Relaxed structures: Pmmn RuB2(001) on P42/mnm MoO2(100)

2 cells of RuB2(001) on 2 of MoO2(100), with [1-10] along [001]; the film is strained by +2.9% and −2.9% in the plane and +0.1% along its normal. The learned potential PET-MAD placed the film on the substrate, for up to three pairs of terminations. DFT then relaxed up to 6 Å on each side of the interface, with the rest of the substrate held and the rest of the film rigid, and the same atoms of each slab alone.

The interface (24 B, 10 Mo, 20 O and 12 Ru atoms), relaxed in r2SCAN+rVV10:
66
Lattice="-5.4114 0 0 -2.7057 -4.912 0 0 0 38.4" pbc="T T F"
O -6.77 -4.74 6.825
O -4.064 -4.74 6.825
Mo -5.415 -4.893 8.165
Mo -2.71 -4.893 8.165
O -4.06 -1.136 9.037
O -1.354 -1.136 9.037
O -5.411 -3.515 9.409
O -2.705 -3.515 9.409
Mo -6.765 -2.469 10.581
Mo -4.059 -2.469 10.581
O -5.412 -1.381 11.585
O -2.707 -1.381 11.585
O -6.764 -3.844 11.906
O -4.058 -3.844 11.906
Mo -2.706 0 12.998
Mo 0 0 12.998
O -4.04 -1.05 14.058
O -1.379 -1.071 14.071
O -2.714 -3.557 14.352
O -5.409 -3.461 14.438
Mo -3.924 -2.416 15.422
Mo -1.479 -2.481 15.45
O -5.444 -1.456 16.493
O -2.683 -1.315 16.579
O -6.769 -3.865 16.924
O -4.012 -3.801 16.859
Mo -0.095 -0.101 17.794
Mo -5.253 -4.909 17.906
O -1.36 -1.191 19.014
O -4.139 -0.035 19.183
Ru -6.281 -1.734 20.941
Ru -7.6 -4.26 20.97
B -4.166 -4.647 21.7
B -5.639 -3.726 21.694
B -2.834 -2.268 21.694
B -4.315 -1.345 21.726
B -6.831 -4.716 22.845
B -1.635 -1.283 22.829
B -2.989 -3.734 22.863
B -5.492 -2.263 22.86
Ru -4.914 -4.226 23.725
Ru -3.557 -1.777 23.725
Ru -7.62 -4.22 24.924
Ru -6.258 -1.772 24.924
B -4.129 -4.706 25.77
B -5.693 -3.744 25.77
B -2.776 -2.25 25.77
B -4.34 -1.288 25.77
B -6.832 -4.707 26.892
B -2.986 -3.745 26.893
B -5.479 -2.251 26.892
B -1.634 -1.289 26.893
Ru -4.91 -4.224 27.738
Ru -3.557 -1.768 27.738
Ru -7.613 -4.224 28.923
Ru -6.261 -1.768 28.923
B -4.111 -4.729 29.795
B -5.705 -3.721 29.795
B -2.758 -2.273 29.795
B -4.352 -1.265 29.795
B -6.89 -4.683 30.963
B -2.925 -3.772 30.96
B -5.537 -2.227 30.963
B -1.572 -1.316 30.96
Ru -4.905 -4.224 31.618
Ru -3.552 -1.768 31.618

The strained slab of Pmmn RuB2(001) alone (24 B and 12 Ru atoms), relaxed in r2SCAN+rVV10:
36
Lattice="-5.4114 0 0 -2.7057 -4.912 0 0 0 24" pbc="T T F"
Ru -7.62 -4.274 6.692
Ru -6.268 -1.819 6.692
B -4.184 -4.733 7.357
B -5.646 -3.818 7.356
B -2.831 -2.277 7.357
B -4.294 -1.362 7.356
B -6.823 -4.775 8.527
B -3.008 -3.775 8.528
B -5.47 -2.319 8.527
B -1.655 -1.319 8.528
Ru -4.915 -4.274 9.395
Ru -3.562 -1.818 9.395
Ru -7.623 -4.278 10.585
Ru -6.27 -1.822 10.585
B -4.135 -4.758 11.439
B -5.699 -3.796 11.439
B -2.782 -2.303 11.439
B -4.346 -1.34 11.439
B -6.838 -4.76 12.561
B -2.993 -3.798 12.562
B -5.486 -2.304 12.561
B -1.64 -1.342 12.562
Ru -4.916 -4.276 13.408
Ru -3.564 -1.82 13.408
Ru -7.62 -4.277 14.592
Ru -6.267 -1.821 14.592
B -4.117 -4.782 15.464
B -5.711 -3.774 15.465
B -2.764 -2.326 15.464
B -4.359 -1.318 15.465
B -6.896 -4.735 16.633
B -2.931 -3.824 16.629
B -5.543 -2.279 16.633
B -1.578 -1.368 16.629
Ru -4.912 -4.276 17.287
Ru -3.559 -1.82 17.287
